Relaxed structures from a DFT study of these cases:
- the reaction Al* + F* + HNMe2(g) → Al(NMe2)* + HF(g) at a top Al atom (originally bonded to 3 O and 3 F) on fluorinated α-Al2O3(0001), with 15.3 F per nm²
- the reaction Al(NMe2)* + 2 F* → Al vacancy + AlF2(NMe2)(g) at a top Al atom (originally bonded to 3 O and 3 F) on fluorinated α-Al2O3(0001), with 15.3 F per nm²
- the reaction Al* + 3 F* → Al vacancy + AlF3(g) at a top Al atom (originally bonded to 3 O and 3 F) on fluorinated α-Al2O3(0001), with 15.3 F per nm²
- the reaction Al* + 3 F* + HNMe2(g) → Al vacancy + AlF2(NMe2)(g) + HF(g) at a top Al atom (originally bonded to 3 O and 3 F) on fluorinated α-Al2O3(0001), with 15.3 F per nm²
- gaseous AlF2(NMe2)
- the reaction Al* + F* + Ga(NMe2)3(g) → Al(NMe2)* + GaF(NMe2)2(g) at a top Al atom (originally bonded to 3 O and 3 F) on fluorinated α-Al2O3(0001), with 15.3 F per nm²
- the reaction Al* + 3 F* + Ga(NMe2)3(g) → Al vacancy + AlF2(NMe2)(g) + GaF(NMe2)2(g) at a top Al atom (originally bonded to 3 O and 3 F) on fluorinated α-Al2O3(0001), with 15.3 F per nm²
- a top Al atom (originally bonded to 3 O and 3 F) carrying 1 NMe2 (the surface has 1 F fewer) on fluorinated α-Al2O3(0001), with 15.3 F per nm²

They can include metastable forms and reference structures, such as a clean host or a free molecule. Learned potentials proposed many of the starting structures, and made any amorphous part.

A slab (Al42C2F41H6NO42), relaxed in r2SCAN+rVV10 with the first 28 atoms held:
134
Lattice="12.5758 0 0 -6.2879 10.891 0 0 0 25" pbc="T T F"
F 10.91 0.639 6
F 1.387 1.123 6.001
F 3.873 1.349 6.001
F 6.419 2.195 6.001
F 9.472 2.679 6
F -0.618 2.905 6
F 1.928 3.751 6
F 4.981 4.235 6
F 7.466 4.461 6
F -2.563 5.307 6
F 0.489 5.791 6
F 2.975 6.017 6
F 5.521 6.863 6
F -4.002 7.347 6
F -1.516 7.573 6
F 1.03 8.419 6.001
F 4.082 8.903 6
F 6.568 9.129 6
F -3.462 9.975 6
F -0.409 10.459 6
F 2.077 10.684 6
Al 5.391 1.038 6.824
Al 0.899 2.593 6.824
Al 8.984 4.149 6.824
Al 4.492 5.705 6.824
Al 0.001 7.261 6.824
Al -4.491 8.817 6.824
Al 3.594 10.373 6.824
Al 6.287 3.632 7.148
Al 1.798 5.185 7.149
Al 0.9 9.855 7.148
Al 2.691 0.516 7.163
Al 10.784 2.071 7.154
Al -2.693 6.745 7.153
Al 5.392 8.302 7.155
O 4.272 0.071 8.074
O 6.773 0.554 8.06
O 9.603 0.923 8.06
O -0.207 1.627 8.08
O 2.282 2.105 8.071
O 5.11 2.478 8.061
O 7.87 3.191 8.059
O 10.37 3.668 8.06
O 0.625 4.033 8.06
O 3.384 4.741 8.059
O 5.884 5.227 8.056
O 8.706 5.599 8.063
O -1.108 6.298 8.059
O 1.388 6.779 8.061
O 4.214 7.147 8.058
O 6.975 7.867 8.073
O -3.104 8.345 8.076
O -0.273 8.703 8.057
O 2.484 9.411 8.059
O 4.989 9.889 8.079
O -4.769 10.262 8.097
Al 12.572 0.004 8.937
Al 8.079 1.555 8.867
Al 3.589 3.104 8.871
Al -0.892 4.663 8.869
Al 7.183 6.235 8.87
Al 2.696 7.779 8.871
Al -1.783 9.33 8.879
Al 5.369 1.04 9.431
Al 0.907 2.578 9.441
Al 8.985 4.154 9.408
Al 4.491 5.711 9.41
Al 0.005 7.254 9.415
Al 3.593 10.369 9.42
Al -4.484 8.84 9.457
O 8.356 0.111 10.228
O 11.18 0.473 10.242
O 6.694 2.038 10.23
O 9.179 2.516 10.214
O -0.629 3.223 10.225
O 2.216 3.605 10.228
O 4.73 4.085 10.219
O 7.473 4.785 10.229
O -2.283 5.15 10.223
O 0.215 5.621 10.231
O 2.965 6.337 10.223
O 5.8 6.707 10.219
O -1.514 7.895 10.217
O 1.305 8.261 10.228
O 3.798 8.731 10.228
O -0.683 10.294 10.23
O 1.108 0.97 10.319
O 3.869 1.675 10.255
O 8.304 7.198 10.262
O 6.586 9.452 10.323
O -3.208 9.824 10.339
Al 10.737 2.078 11.118
Al 6.312 3.632 11.144
Al 1.798 5.185 11.145
Al -2.667 6.727 11.148
Al 0.907 9.854 11.146
Al 5.36 8.288 11.159
Al 2.67 0.543 11.327
Al 3.651 3.165 11.436
Al 8.064 1.55 11.46
Al -0.892 4.642 11.46
Al 7.189 6.209 11.457
Al 2.674 7.773 11.462
Al -1.768 9.346 11.47
Al 12.557 0.014 11.587
F 7.041 0.399 12.298
F 9.564 1.24 12.293
F -0.612 1.529 12.288
F 2.681 2.076 12.339
F 5.146 2.82 12.296
F 7.618 3.03 12.293
F -1.979 3.531 12.272
F 0.628 4.322 12.293
F 3.138 4.628 12.276
F 6.17 5.054 12.297
F 8.704 5.928 12.311
F -1.359 6.098 12.301
F 1.637 6.62 12.292
F 4.17 7.438 12.299
F 6.59 7.598 12.331
F -2.664 8.113 12.336
F -0.249 9.014 12.292
F 2.216 9.25 12.296
F 5.166 9.714 12.31
F -2.201 10.809 12.356
H -4.451 8.78 12.843
N -4.873 10.845 12.826
C -4.596 9.585 13.53
H 1 1.913 13.679
C 1.249 0.906 13.975
H -3.697 9.687 14.143
H 7.146 9.324 14.187
H 2.177 0.928 14.55
H 0.453 0.527 14.623
